Relaxed crystal structures

BaAl3Si (P4/nmm), relaxed in r2SCAN:
{"group": "P4/nmm", "origin": 2, "cell": {"a": 4.595, "c": 10.658}, "sites": [["Ba", "2c", 0.25, 0.25, 0.2494], ["Al", "2a", 0.75, 0.25, 0], ["Al", "2b", 0.75, 0.25, 0.5], ["Al", "2c", 0.25, 0.25, 0.6339], ["Si", "2c", 0.25, 0.25, 0.8829]]}

BaPtAl4Si2 (P4/mmm), relaxed in r2SCAN:
{"group": "P4/mmm", "cell": {"a": 4.354, "c": 8.131}, "sites": [["Ba", "1a", 0, 0, 0], ["Pt", "1b", 0, 0, 0.5], ["Al", "4i", 0, 0.5, 0.3329], ["Si", "2h", 0.5, 0.5, 0.1491]]}

RaAl3Si (P4/nmm), relaxed in r2SCAN:
{"group": "P4/nmm", "origin": 2, "cell": {"a": 4.682, "c": 10.736}, "sites": [["Ra", "2c", 0.25, 0.25, 0.2495], ["Al", "2a", 0.75, 0.25, 0], ["Al", "2b", 0.75, 0.25, 0.5], ["Al", "2c", 0.25, 0.25, 0.6312], ["Si", "2c", 0.25, 0.25, 0.8844]]}

Ba2MgAl5Si2 (P-4m2), relaxed in r2SCAN:
{"group": "P-4m2", "cell": {"a": 4.607, "c": 10.845}, "sites": [["Ba", "2g", 0, 0.5, 0.2526], ["Mg", "1a", 0, 0, 0], ["Al", "1b", 0.5, 0.5, 0], ["Al", "1c", 0.5, 0.5, 0.5], ["Al", "1d", 0, 0, 0.5], ["Al", "2g", 0, 0.5, 0.6312], ["Si", "2g", 0, 0.5, 0.8711]]}

BaIrAl4Si2 (P4/mmm), relaxed in r2SCAN:
{"group": "P4/mmm", "cell": {"a": 4.302, "c": 8.285}, "sites": [["Ba", "1a", 0, 0, 0], ["Ir", "1b", 0, 0, 0.5], ["Al", "4i", 0, 0.5, 0.3369], ["Si", "2h", 0.5, 0.5, 0.1482]]}

BaNiAl4Si2 (R-3m), relaxed in r2SCAN:
{"group": "R-3m", "cell": {"a": 4.12, "c": 33.44}, "sites": [["Ba", "3b", 0, 0, 0.5], ["Ni", "3a", 0, 0, 0], ["Al", "6c", 0, 0, 0.0726], ["Al", "6c", 0, 0, 0.3112], ["Si", "6c", 0, 0, 0.2353]]}

BaCuAl4Si2 (R-3m), relaxed in r2SCAN:
{"group": "R-3m", "cell": {"a": 4.15, "c": 33.569}, "sites": [["Ba", "3b", 0, 0, 0.5], ["Cu", "3a", 0, 0, 0], ["Al", "6c", 0, 0, 0.0745], ["Al", "6c", 0, 0, 0.3102], ["Si", "6c", 0, 0, 0.2345]]}

RaCuAl4Si2 (R-3m), relaxed in r2SCAN:
{"group": "R-3m", "cell": {"a": 4.162, "c": 34.257}, "sites": [["Ra", "3b", 0, 0, 0.5], ["Cu", "3a", 0, 0, 0], ["Al", "6c", 0, 0, 0.0731], ["Al", "6c", 0, 0, 0.3108], ["Si", "6c", 0, 0, 0.2366]]}

BaAgAl4Si2 (R-3m), relaxed in r2SCAN:
{"group": "R-3m", "cell": {"a": 4.225, "c": 34.171}, "sites": [["Ba", "3b", 0, 0, 0.5], ["Ag", "3a", 0, 0, 0], ["Al", "6c", 0, 0, 0.0777], ["Al", "6c", 0, 0, 0.307], ["Si", "6c", 0, 0, 0.2328]]}

BaZnAl4Si2 (P4/mmm), relaxed in r2SCAN:
{"group": "P4/mmm", "cell": {"a": 4.182, "c": 9.573}, "sites": [["Ba", "1a", 0, 0, 0], ["Zn", "1b", 0, 0, 0.5], ["Al", "4i", 0, 0.5, 0.3484], ["Si", "2h", 0.5, 0.5, 0.197]]}

BaAl5Si2 (P4/mmm), relaxed in PBEsol:
{"group": "P4/mmm", "cell": {"a": 4.638, "c": 7.616}, "sites": [["Ba", "1a", 0, 0, 0], ["Al", "1b", 0, 0, 0.5], ["Al", "4i", 0, 0.5, 0.3242], ["Si", "2h", 0.5, 0.5, 0.1609]]}

BaZnAl4Si2 (P4/mmm), relaxed in PBEsol:
{"group": "P4/mmm", "cell": {"a": 4.211, "c": 9.071}, "sites": [["Ba", "1a", 0, 0, 0], ["Zn", "1b", 0, 0, 0.5], ["Al", "4i", 0, 0.5, 0.3425], ["Si", "2h", 0.5, 0.5, 0.1834]]}

BaAgAl4Si2 (R-3m), relaxed in PBEsol:
{"group": "R-3m", "cell": {"a": 4.208, "c": 33.72}, "sites": [["Ba", "3b", 0, 0, 0.5], ["Ag", "3a", 0, 0, 0], ["Al", "6c", 0, 0, 0.0787], ["Al", "6c", 0, 0, 0.3068], ["Si", "6c", 0, 0, 0.2315]]}

BaZnAl4Si2 (R-3m), relaxed in r2SCAN:
{"group": "R-3m", "cell": {"a": 4.215, "c": 33.631}, "sites": [["Ba", "3b", 0, 0, 0.5], ["Zn", "3a", 0, 0, 0], ["Al", "6c", 0, 0, 0.0775], ["Al", "6c", 0, 0, 0.3089], ["Si", "6c", 0, 0, 0.2338]]}

BaZnAl4Si2 (R3m), relaxed in r2SCAN:
{"group": "R3m", "cell": {"a": 4.288, "c": 33.628}, "sites": [["Ba", "3a", 0, 0, 0.5], ["Al", "3a", 0, 0, 0.0033], ["Zn", "3a", 0, 0, 0.0856], ["Al", "3a", 0, 0, 0.923], ["Al", "3a", 0, 0, 0.3096], ["Al", "3a", 0, 0, 0.6967], ["Si", "3a", 0, 0, 0.2349], ["Si", "3a", 0, 0, 0.7689]]}
